Relaxed structures: Fm-3m Ag(100) on I4mm Pb2ZrTiO6(110) [perovskite (100)]

4 cells of Ag(100) on 1 of Pb2ZrTiO6(110), with [01-1] along [1-11]; the film is strained by +1.5% and −1.6% in the plane and +0.1% along its normal. The learned potential PET-MAD placed the film on the substrate, for up to three pairs of terminations. DFT then relaxed up to 6 Å on each side of the interface, with the rest of the substrate held and the rest of the film rigid, and the same atoms of each slab alone.

The strained slab of Fm-3m Ag(100) alone (Ag24), relaxed in r2SCAN+rVV10:
24
Lattice="5.7721 0 0 -0.1768 5.7694 0 0 0 24" pbc="T T F"
Ag 0.175 2.637 6.921
Ag 3.061 2.637 6.921
Ag 0.086 5.521 6.921
Ag 2.972 5.521 6.921
Ag 1.663 1.193 8.932
Ag 4.549 1.193 8.932
Ag 1.575 4.078 8.932
Ag 4.461 4.078 8.932
Ag 0.176 2.635 10.981
Ag 3.062 2.635 10.981
Ag 0.088 5.52 10.981
Ag 2.974 5.52 10.981
Ag 1.664 1.193 13.019
Ag 4.55 1.193 13.019
Ag 1.576 4.078 13.019
Ag 4.462 4.078 13.019
Ag 0.176 2.634 15.069
Ag 3.062 2.634 15.069
Ag 0.087 5.519 15.069
Ag 2.973 5.519 15.069
Ag 1.662 1.193 17.079
Ag 4.548 1.193 17.079
Ag 1.573 4.078 17.079
Ag 4.459 4.078 17.079

The interface (Ag24O30Pb10Ti5Zr5), relaxed in r2SCAN+rVV10:
74
Lattice="5.7721 0 0 -0.1768 5.7694 0 0 0 44.8" pbc="T T F"
O 0.216 2.483 6.98
O 0.097 5.491 7.044
O 3.113 5.479 6.988
O 3.178 2.519 7.066
Zr 1.514 4.131 7.063
Ti 4.5 1.241 7.163
Pb 4.305 4.229 8.831
Pb 1.519 1.359 8.856
O 4.66 1.079 8.958
O 1.671 3.965 9.011
Zr 4.483 1.246 11.039
O 0.354 2.541 11.028
O 3.076 2.59 10.991
Ti 1.515 4.126 11.031
O 3.079 5.32 11.025
O 0.221 5.396 11.014
Pb 1.448 1.395 13.015
O 1.716 3.934 12.956
Pb 4.246 4.279 13.015
O 4.691 1.049 13.073
Ti 4.495 1.239 15.024
O 0.276 2.449 15.024
O 3.178 2.515 15.024
Zr 1.508 4.136 15.024
O 3.156 5.418 15.024
O 0.105 5.496 15.024
O 4.691 1.049 16.974
Pb 1.448 1.395 17.033
Pb 4.246 4.279 17.033
O 1.716 3.934 17.092
Zr 4.482 1.251 19.042
O 0.358 2.534 19.042
O 3.08 2.611 19.042
Ti 1.52 4.124 19.042
O 3.074 5.334 19.042
O 0.204 5.4 19.042
Pb 1.5 1.419 20.977
O 1.675 3.913 20.992
Pb 4.386 4.346 21.04
O 4.682 1.013 21.11
O 0.428 2.296 22.94
O -0.058 5.246 23.02
Ti 4.524 1.29 23.1
Zr 1.617 4.126 23.078
O 3.013 5.598 23.117
O 3.324 2.683 23.152
Pb 4.627 4.428 24.939
O 4.887 1.04 24.962
Pb 1.43 1.487 24.993
O 1.252 3.794 25.106
Ag 4.509 1.004 27.58
Ag 1.484 3.879 27.559
Ag 1.631 0.974 27.802
Ag 4.357 3.871 27.775
Ag 0.111 2.434 29.69
Ag 2.997 2.432 29.718
Ag 0.018 5.307 29.705
Ag 2.907 5.306 29.704
Ag 1.595 0.983 31.749
Ag 4.484 0.985 31.743
Ag 1.506 3.869 31.75
Ag 4.396 3.869 31.757
Ag 0.109 2.426 33.791
Ag 2.995 2.426 33.791
Ag 0.021 5.311 33.791
Ag 2.907 5.311 33.791
Ag 1.595 0.982 35.84
Ag 4.481 0.982 35.84
Ag 1.506 3.867 35.84
Ag 4.393 3.867 35.84
Ag 0.106 2.426 37.851
Ag 2.993 2.426 37.851
Ag 0.018 5.311 37.851
Ag 2.904 5.311 37.851
